Relaxed point defects in Ho3GeSi4 (P-62c)

Each is one defect in a periodic cell, named by the atoms that it adds and removes. Nearby atoms may have rearranged, and its site needn't be the most stable one. Unless it was free, the lattice is the bulk crystal's, which may come from another functional.

One Ge vacancy (Ge5Ho18Si24), relaxed in r2SCAN:
47
Lattice="6.646 0 -8.2625 -3.323 5.7556 -8.2625 3.323 5.7556 8.2625" pbc="T T T"
Si 3.321 5.739 -14.461
Si 4.881 3.886 -10.346
Si 0.955 5.399 -10.299
Si 3.337 5.75 -10.33
Si 4.196 7.995 -10.335
Ho 5.523 1.875 -8.254
Ho 5.509 5.791 -8.254
Ho 2.228 7.651 -8.271
Ho 5.553 9.615 -8.271
Ho 2.27 3.861 -8.231
Ho -1.156 5.791 -8.231
Si 4.505 3.749 -6.195
Ge 0 3.837 -6.209
Si 3.309 5.766 -6.198
Si 0.937 6.129 -6.195
Si 4.775 7.653 -6.196
Ge 3.323 9.593 -6.196
Ho 2.267 3.861 -4.168
Ho -1.154 5.789 -4.168
Ho 5.517 1.866 -4.133
Ho 5.503 5.8 -4.133
Ho 2.232 7.657 -4.122
Ho 5.545 9.615 -4.122
Ge 3.304 1.924 -2.067
Si 0.84 2.284 -2.084
Si 4.826 3.88 -2.073
Si 0.925 5.341 -2.084
Si 7.593 5.392 -2.073
Si 3.311 5.746 -2.067
Ge 0.005 7.655 -2.067
Ge 6.66 7.688 -2.067
Si 4.198 7.984 -2.037
Si 1.493 9.639 -2.037
Ho 2.261 3.845 0.008
Ho 5.512 5.757 -0.009
Ho 2.209 7.614 0.031
Si 1.147 2.027 2.067
Si 4.24 3.549 2.066
Si 0.994 5.736 2.067
Si 3.339 5.763 2.064
Si 7.6 6.065 2.066
Si 4.839 7.635 2.067
Si 0.87 9.258 2.067
Ho 2.271 3.845 4.13
Ho 5.515 5.75 4.14
Ho 2.21 7.617 4.094
Si 3.321 5.771 6.195
